Relaxed structures from a DFT study of these cases:
- a layer of atomic O on the Al-terminated Al3Ta(110) surface; 4.3 O atoms/nm²
- subsurface interstitial O under the Al-terminated Al3Ta(110) surface
- inward diffusion of O at the Al-terminated Al3Ta(110) surface
- outward diffusion of O at the Al-terminated Al3Ta(110) surface
- the transition state for diffusion of O into the Al-terminated Al3Ta(110) surface

They can include metastable forms, forms that only their symmetry keeps from distorting, and reference structures, such as a clean host or a free molecule. Many lattices were held, and may come from another functional. Learned potentials proposed many of the starting structures, and made any amorphous part.

A slab (42 Al, 3 O and 12 Ta atoms), relaxed in rev-vdW-DF2 with the first 18 atoms held:
57
Lattice="8.5481 0 0 -4.2741 8.1571 0 0 0 24.4" pbc="T T F"
Al 2.137 1.359 5.5
Al 6.411 1.359 5.5
Al -2.137 4.079 5.5
Al 2.137 4.079 5.5
Al -2.137 6.798 5.5
Al 2.137 6.798 5.5
Ta 0 0 6.859
Al 4.274 0 6.859
Al 0 2.719 6.859
Ta 4.274 2.719 6.859
Ta 0 5.438 6.859
Al 4.274 5.438 6.859
Al 2.137 1.359 8.219
Al 6.411 1.359 8.219
Al -2.137 4.079 8.219
Al 2.137 4.079 8.219
Al -2.137 6.798 8.219
Al 2.137 6.798 8.219
Ta 4.246 -0.001 9.604
Al 8.54 0.001 9.596
Ta 0.008 2.706 9.621
Al 4.296 2.733 9.579
Al 0.02 5.424 9.582
Ta 4.284 5.454 9.628
Al 2.19 1.397 10.913
Al 6.373 1.368 10.945
Al 2.131 4.088 10.95
Al -2.081 6.77 10.932
Al 2.104 6.788 10.947
Al 6.402 4.075 10.955
Al -0.022 2.706 12.323
Ta 4.238 2.73 12.312
Ta -0.017 5.408 12.309
Al 4.245 5.434 12.336
Al 0.075 8.149 12.336
Ta 4.073 8.153 12.312
O -2.365 8.093 12.459
Al 2.235 1.404 13.725
Al 6.378 1.354 13.688
Al 2.142 4.097 13.659
Al 6.395 4.053 13.667
Al 2.12 6.787 13.682
Al -2.032 6.704 13.763
Ta 0.017 2.694 15.001
Ta 4.325 5.475 15.059
Ta 0.038 8.118 15.12
Al 0.005 0.015 15.192
Al 0.064 5.39 15.191
Al 4.301 2.721 15.253
Al -2.086 3.994 16.326
Al 2.137 4.016 16.325
Al 2.109 1.384 16.351
Al 6.446 1.446 16.354
Al 2.192 6.645 16.363
Al -2.112 6.934 16.387
O 5.672 5.442 17
O 1.407 8.124 17.003

A slab (42 Al, 3 O and 12 Ta atoms), relaxed in rev-vdW-DF2 with the first 18 atoms held:
57
Lattice="8.5481 0 0 -4.2741 8.1571 0 0 0 24.4" pbc="T T F"
Al 2.137 1.359 5.5
Al 6.411 1.359 5.5
Al -2.137 4.079 5.5
Al 2.137 4.079 5.5
Al -2.137 6.798 5.5
Al 2.137 6.798 5.5
Ta 0 0 6.859
Al 4.274 0 6.859
Al 0 2.719 6.859
Ta 4.274 2.719 6.859
Ta 0 5.438 6.859
Al 4.274 5.438 6.859
Al 2.137 1.359 8.219
Al 6.411 1.359 8.219
Al -2.137 4.079 8.219
Al 2.137 4.079 8.219
Al -2.137 6.798 8.219
Al 2.137 6.798 8.219
Al 8.534 0.001 9.576
Ta 0.001 2.722 9.595
Al 4.277 2.714 9.588
Al 0.004 5.442 9.59
Ta 4.276 5.436 9.6
Ta -0.001 8.156 9.621
Al 2.138 1.35 10.93
Al -2.139 4.084 10.943
Al 2.137 4.073 10.942
Al -2.135 6.805 10.942
Al 6.397 1.357 10.955
Al 2.127 6.8 10.956
Al -0.059 2.714 12.294
Ta 4.289 2.754 12.303
Ta 0.021 5.41 12.305
Al 4.231 5.442 12.305
Ta 4.231 8.152 12.271
Al 4.218 0.005 12.436
Al 2.064 1.546 13.56
Al -2.194 6.608 13.592
Al 6.415 1.328 13.705
Al 6.439 4.016 13.682
Al 2.178 4.14 13.668
Al 2.16 6.812 13.7
O 2.923 0.009 13.974
Ta 0.066 2.713 15.009
Al 0.086 0.006 15.143
Ta 4.374 5.431 15.068
Al 4.337 2.687 15.242
Al 0.079 5.415 15.176
Ta 0.246 8.11 15.289
Al 2.184 4.027 16.336
Al 2.138 1.424 16.395
Al 6.577 1.452 16.391
Al -2.054 3.98 16.35
Al 2.303 6.623 16.394
Al -2.059 6.88 16.4
O 5.689 5.419 17.032
O 1.543 8.12 17.073
